Relaxed crystal structures

Li2ZnI4 (I-42m), relaxed in r2SCAN+rVV10:
{"group": "I-42m", "cell": {"a": 6.315, "c": 12.016}, "sites": [["Zn", "2a", 0, 0, 0], ["Li", "4d", 0, 0.5, 0.25], ["I", "8i", 0.2466, 0.2466, 0.1182]]}

NaLi3Zn2I8 (P-4), relaxed in r2SCAN+rVV10:
{"group": "P-4", "cell": {"a": 6.486, "c": 12.037}, "sites": [["Na", "1a", 0, 0, 0], ["Li", "1b", 0, 0, 0.5], ["Li", "1c", 0.5, 0.5, 0], ["Li", "1d", 0.5, 0.5, 0.5], ["Zn", "2g", 0, 0.5, 0.2584], ["I", "4h", 0.7267, 0.2573, 0.8569], ["I", "4h", 0.2396, 0.7447, 0.3739]]}

Li2ZnI4 (I-4), relaxed in r2SCAN+rVV10:
{"group": "I-4", "cell": {"a": 6.174, "c": 12.353}, "sites": [["Li", "2a", 0, 0, 0], ["Zn", "2c", 0, 0.5, 0.25], ["Li", "2d", 0, 0.5, 0.75], ["I", "8g", 0.2511, 0.2705, 0.1232]]}

NaLiZnBr4 (I-4), relaxed in r2SCAN+rVV10:
{"group": "I-4", "cell": {"a": 6.666, "c": 8.535}, "sites": [["Li", "2a", 0, 0, 0], ["Zn", "2c", 0, 0.5, 0.25], ["Na", "2d", 0, 0.5, 0.75], ["Br", "8g", 0.2162, 0.2835, 0.0996]]}

NaLi3Zn2I8 (P21/m), relaxed in r2SCAN+rVV10:
{"group": "P2_1/m", "cell": {"a": 14.975, "b": 8.599, "c": 7.038, "beta": 90.08}, "sites": [["Li", "2a", 0, 0, 0], ["Li", "2d", 0.5, 0, 0.5], ["Na", "2e", 0.262, 0.25, 0.0017], ["Li", "2e", 0.7647, 0.25, 0.4971], ["Zn", "2e", 0.0813, 0.25, 0.4007], ["Zn", "2e", 0.5875, 0.25, 0.1058], ["I", "2e", 0.0824, 0.25, 0.7678], ["I", "2e", 0.5897, 0.25, 0.7403], ["I", "2e", 0.4282, 0.25, 0.2623], ["I", "2e", 0.9221, 0.25, 0.243], ["I", "4f", 0.1607, 0.0036, 0.2564], ["I", "4f", 0.6666, 0.0111, 0.2663]]}

NaLi3Zn2I8 (R-3m), relaxed in r2SCAN+rVV10:
{"group": "R-3m", "cell": {"a": 8.565, "c": 20.79}, "sites": [["Na", "3a", 0, 0, 0], ["Li", "9d", 0.5, 0, 0.5], ["Zn", "6c", 0, 0, 0.3758], ["I", "6c", 0, 0, 0.2488], ["I", "18h", 0.1674, 0.8326, 0.0867]]}
